Relaxed surfaces of LuHf3Be4Ge4 (P-6m2)

Miller indices refer to the conventional cell with roughly a = 7.5 Å, c = 3.7 Å. A slab's termination, or an adsorbate's site, needn't be the most stable one. Unless it was free, the lattice is the bulk crystal's, which may come from another functional.

A (20-21) slab (20 Be, 20 Ge, 15 Hf and 5 Lu atoms), relaxed in PBEsol with the first 12 atoms held:
60
Lattice="7.5109 0 0 3.7555 9.7569 0 0 0 25.7684" pbc="T T F"
Be 1.89 0.628 12.484
Be 5.621 0.628 12.484
Be 3.755 5.511 12.479
Be 7.511 5.52 12.468
Hf 3.755 2.715 12.877
Lu 7.511 2.71 12.883
Hf 5.627 7.586 12.885
Hf 9.395 7.586 12.885
Ge 1.893 4.794 13.28
Ge 5.617 4.794 13.28
Ge 3.755 9.654 13.3
Ge 7.511 9.667 13.287
Be 3.755 0.38 7.681
Be 7.511 0.399 7.746
Be 5.664 5.183 7.752
Be 9.358 5.183 7.752
Lu 3.755 7.035 8.013
Hf 1.914 2.125 8.212
Hf 5.597 2.125 8.212
Ge 3.755 4.192 8.213
Ge 7.511 4.168 8.217
Hf 7.511 6.976 8.216
Ge 5.672 9.106 8.191
Ge 9.35 9.106 8.191
Be 7.511 2.848 10.039
Be 3.755 2.878 10.05
Be 5.656 7.707 10.015
Be 9.365 7.707 10.015
Hf 3.755 0.031 10.443
Lu 7.511 0.004 10.433
Hf 5.641 4.896 10.454
Hf 9.381 4.896 10.454
Ge 1.899 2.1 10.883
Ge 5.612 2.1 10.883
Ge 3.755 6.95 10.855
Ge 7.511 6.984 10.899
Be 1.897 3.323 14.888
Be 5.614 3.323 14.888
Be 3.755 8.195 14.892
Be 7.511 8.221 14.891
Hf 1.849 0.514 15.322
Hf 5.662 0.514 15.322
Hf 3.755 5.393 15.308
Lu 7.511 5.407 15.324
Ge 3.755 2.577 15.706
Ge 7.511 2.596 15.715
Ge 5.628 7.497 15.752
Ge 9.394 7.497 15.752
Be 3.755 1.181 17.399
Be 7.511 1.197 17.369
Be 5.627 6.019 17.413
Be 9.394 6.019 17.413
Hf 1.895 3.345 17.581
Hf 5.616 3.345 17.581
Hf 3.755 8.291 17.577
Lu 7.511 8.218 17.799
Ge 3.755 5.291 18.246
Ge 1.843 0.489 18.26
Ge 5.668 0.489 18.26
Ge 7.511 5.19 18.265

A (11-21) slab (16 Be, 16 Ge, 12 Hf and 4 Lu atoms), relaxed in PBEsol with the first 24 atoms held:
48
Lattice="8.3448 0 0 -1.7957 8.1493 0 0 0 24.3987" pbc="T T F"
Ge 5.757 0.241 10.237
Be 4.078 1.59 10.237
Hf 6.549 2.963 10.232
Ge 0.672 4.327 10.237
Be -1.004 5.674 10.237
Hf 1.473 7.031 10.242
Lu 3.169 3.943 11.543
Ge 5.665 5.305 11.532
Be 3.961 6.671 11.535
Hf 6.449 8.013 11.543
Ge 2.377 1.212 11.554
Be 0.676 2.583 11.551
Ge 7.341 2.213 12.849
Be 5.662 3.562 12.849
Hf -0.211 4.935 12.845
Ge 2.257 6.299 12.849
Be 0.581 7.645 12.849
Hf 4.853 0.853 12.854
Be 7.341 0.493 14.147
Ge -1.095 7.276 14.144
Hf 1.485 1.835 14.155
Ge 3.961 3.184 14.166
Be 2.26 4.554 14.164
Lu 4.753 5.915 14.155
Ge 7.391 2.377 7.434
Ge 2.443 6.403 7.456
Be 5.832 3.878 7.703
Be 0.819 7.806 7.742
Hf 4.934 0.89 7.809
Hf -0.173 4.971 7.812
Ge 4.023 3.286 8.729
Ge -1.082 7.341 8.744
Be 7.392 0.648 8.851
Lu 1.522 1.945 8.879
Be 2.369 4.76 8.903
Hf 4.821 6.004 8.984
Hf 6.471 2.888 15.388
Hf 1.403 6.98 15.394
Be 3.919 1.471 15.495
Be -1.17 5.527 15.497
Ge 5.674 0.187 15.651
Ge 0.601 4.286 15.652
Be 0.517 2.338 16.592
Hf 3.11 3.828 16.591
Be 3.694 6.347 16.64
Lu 6.41 7.888 16.771
Ge 2.31 1.098 16.931
Ge 5.506 5.028 16.919

A (30-31) slab (24 Be, 24 Ge, 18 Hf and 6 Lu atoms), relaxed in PBEsol with the first 30 atoms held:
72
Lattice="7.5109 0 0 3.7555 12.7007 0 0 0 26.4077" pbc="T T F"
Be 5.645 7.457 11.345
Be 9.377 7.457 11.345
Lu 3.755 9.578 11.339
Hf 7.511 9.581 11.332
Ge 5.649 11.699 11.331
Ge 9.373 11.699 11.331
Be 3.755 2.672 12.27
Be 7.511 2.679 12.258
Hf 1.884 4.787 12.273
Hf 5.627 4.787 12.273
Ge 3.755 6.896 12.285
Ge 7.511 6.906 12.27
Lu 0 0 13.201
Hf 3.755 0.004 13.194
Ge 1.893 2.121 13.193
Ge 5.617 2.121 13.193
Be 5.645 10.58 13.207
Be 9.377 10.58 13.207
Be 3.755 5.795 14.132
Be 7.511 5.802 14.12
Hf 5.627 7.91 14.135
Hf 9.395 7.91 14.135
Ge 3.755 10.019 14.148
Ge 7.511 10.029 14.132
Be 1.89 1.003 15.069
Be 5.621 1.003 15.069
Hf 3.755 3.127 15.057
Lu 7.511 3.123 15.063
Ge 1.893 5.245 15.055
Ge 5.617 5.245 15.055
Be 1.865 2.065 8.106
Be 5.646 2.065 8.106
Ge 3.755 0.79 8.438
Ge 7.511 0.773 8.412
Be 3.755 9.494 8.62
Be 7.511 9.493 8.571
Hf 5.657 11.327 8.68
Hf 9.365 11.327 8.68
Be 1.859 4.189 9.28
Be 5.652 4.189 9.28
Ge 5.672 8.524 9.267
Ge 9.349 8.524 9.267
Lu 3.755 6.368 9.463
Hf 7.511 6.347 9.645
Ge 3.755 3.729 10.341
Ge 7.511 3.733 10.343
Be 3.755 12.328 10.344
Be 7.511 12.328 10.367
Hf 1.89 1.638 10.543
Hf 5.621 1.638 10.543
Ge 3.755 0.444 15.981
Ge 7.511 0.458 15.998
Be 3.755 8.9 15.986
Be 7.511 8.909 16.002
Hf 5.606 11.016 16.046
Hf 9.416 11.016 16.046
Hf 3.755 6.279 16.747
Lu 7.511 6.259 16.906
Be 1.884 4.139 16.978
Be 5.627 4.139 16.978
Ge 5.604 8.313 17.08
Ge 9.418 8.313 17.08
Hf 1.904 1.582 17.668
Hf 5.607 1.582 17.668
Be 3.755 12.23 17.932
Be 7.511 12.193 17.924
Ge 7.511 3.523 18.002
Ge 3.755 3.627 17.965
Hf 3.755 9.774 18.46
Lu 7.511 9.67 18.656
Ge 5.611 11.69 18.937
Ge 9.411 11.69 18.937

A (10-11) slab (16 Be, 16 Ge, 12 Hf and 4 Lu atoms), relaxed in PBEsol with the first 20 atoms held:
48
Lattice="7.5109 0 0 3.7555 7.452 0 0 0 27.4193" pbc="T T F"
Be 3.755 4.554 11.327
Be 7.511 4.566 11.32
Ge 1.893 3.616 11.851
Ge 5.617 3.616 11.851
Hf 5.627 6.384 12.386
Hf 9.395 6.384 12.386
Be 1.89 1.709 12.917
Be 5.621 1.709 12.917
Ge 3.755 0.769 13.443
Ge 7.511 0.753 13.451
Lu 7.511 3.549 13.972
Hf 3.755 3.555 13.968
Be 3.755 6.328 14.501
Be 7.511 6.34 14.494
Ge 5.617 5.39 15.025
Ge 9.404 5.39 15.025
Hf 1.871 0.706 15.56
Hf 5.64 0.706 15.56
Be 1.89 3.483 16.091
Be 5.621 3.483 16.091
Lu 3.755 7.104 7.685
Hf 7.511 7.21 7.882
Be 3.755 3.119 8.223
Be 7.511 3.095 8.231
Ge 1.914 1.868 8.362
Ge 5.597 1.868 8.362
Hf 5.662 4.684 9.263
Hf 9.36 4.684 9.263
Be 1.892 0.015 9.74
Be 5.619 0.015 9.74
Ge 3.755 6.46 10.32
Ge 7.511 6.489 10.376
Hf 3.755 1.812 10.744
Lu 7.511 1.816 10.714
Ge 3.755 2.533 16.575
Ge 7.511 2.518 16.602
Hf 3.755 5.373 17.176
Lu 7.511 5.38 17.197
Be 3.755 0.635 17.637
Be 7.511 0.607 17.633
Ge 5.62 7.232 18.402
Ge 9.401 7.232 18.402
Hf 1.897 2.543 18.633
Hf 5.614 2.543 18.633
Be 5.623 5.139 19.214
Be 9.399 5.139 19.214
Ge 7.511 4.035 19.713
Ge 3.755 4.076 19.72

A (11-21) slab (32 Be, 32 Ge, 24 Hf and 8 Lu atoms), relaxed in PBEsol:
96
Lattice="10.4547 0 0 0 13.0093 0 0 0 25.7112" pbc="T T F"
Ge 2.588 5.41 7.527
Ge 7.968 5.386 7.505
Lu 5.188 6.468 7.643
Be 2.786 7.561 7.844
Be 8.086 7.589 7.779
Hf 10.393 6.482 7.89
Ge 6.455 8.759 8.727
Ge 6.556 2.123 8.791
Ge 1.244 2.196 8.765
Ge 1.219 8.702 8.797
Be 6.511 4.305 8.855
Be 1.254 4.366 8.923
Hf 3.767 3.39 9.048
Be 6.764 10.897 9.014
Hf 9.055 3.375 9.059
Hf 3.815 9.632 9.118
Hf 9.066 9.618 9.12
Be 1.454 10.819 9.065
Ge 5.107 11.91 9.969
Ge 10.278 11.935 9.996
Lu 2.491 0.039 10.149
Be 5.23 1.128 10.178
Be 10.402 1.13 10.175
Hf 7.711 0.021 10.275
Ge 5.159 5.419 10.258
Ge 10.411 5.417 10.337
Hf 2.545 6.493 10.32
Lu 7.767 6.511 10.278
Be 5.162 7.622 10.259
Be 10.437 7.61 10.334
Ge 3.807 2.186 11.494
Ge 9.041 2.157 11.524
Hf 1.22 3.261 11.524
Hf 6.435 3.273 11.535
Hf 6.421 9.736 11.539
Be 3.834 10.811 11.505
Be 9.086 10.841 11.53
Be 9.026 4.316 11.6
Be 3.806 4.355 11.574
Ge 3.804 8.64 11.62
Ge 9.025 8.674 11.629
Hf 1.189 9.731 11.563
Lu 5.076 12.99 12.722
Be 2.437 1.077 12.794
Be 7.695 1.072 12.803
Ge 2.425 11.905 12.793
Ge 7.686 11.899 12.8
Hf 10.294 12.985 12.783
Ge 2.465 5.4 12.918
Ge 7.659 5.394 12.911
Hf 5.051 6.48 12.929
Be 2.453 7.582 12.917
Be 7.65 7.577 12.908
Lu 10.269 6.485 12.989
Ge 1.086 2.135 14.091
Ge 6.32 2.17 14.082
Hf 3.701 3.226 14.148
Be 6.319 10.82 14.111
Be 1.084 10.86 14.137
Hf 8.923 3.231 14.172
Be 1.056 4.306 14.206
Be 6.259 4.337 14.181
Ge 1.083 8.691 14.217
Ge 6.303 8.662 14.188
Hf 3.67 9.766 14.187
Hf 8.91 9.777 14.176
Lu 7.578 0.006 15.433
Be 4.908 1.106 15.377
Hf 7.634 6.525 15.436
Ge 4.934 11.921 15.374
Hf 2.345 12.998 15.392
Be 10.183 1.117 15.452
Be 4.943 7.635 15.536
Be 10.115 7.633 15.533
Ge 10.185 11.923 15.453
Lu 2.399 6.543 15.563
Ge 5.067 5.43 15.716
Ge 10.238 5.406 15.742
Hf 1.075 3.127 16.594
Hf 6.279 3.114 16.591
Be 3.436 4.314 16.646
Be 8.581 4.392 16.697
Hf 1.123 9.894 16.663
Hf 6.29 9.879 16.652
Be 3.636 10.87 16.788
Ge 3.671 2.197 16.914
Ge 8.789 8.628 16.921
Ge 3.646 8.701 16.946
Be 8.834 10.81 16.856
Ge 8.89 2.255 16.985
Hf 4.952 12.987 17.821
Be 2.104 1.056 17.867
Be 7.258 1.084 17.932
Lu 10.156 12.972 18.068
Ge 2.302 11.915 18.185
Ge 7.377 11.891 18.206
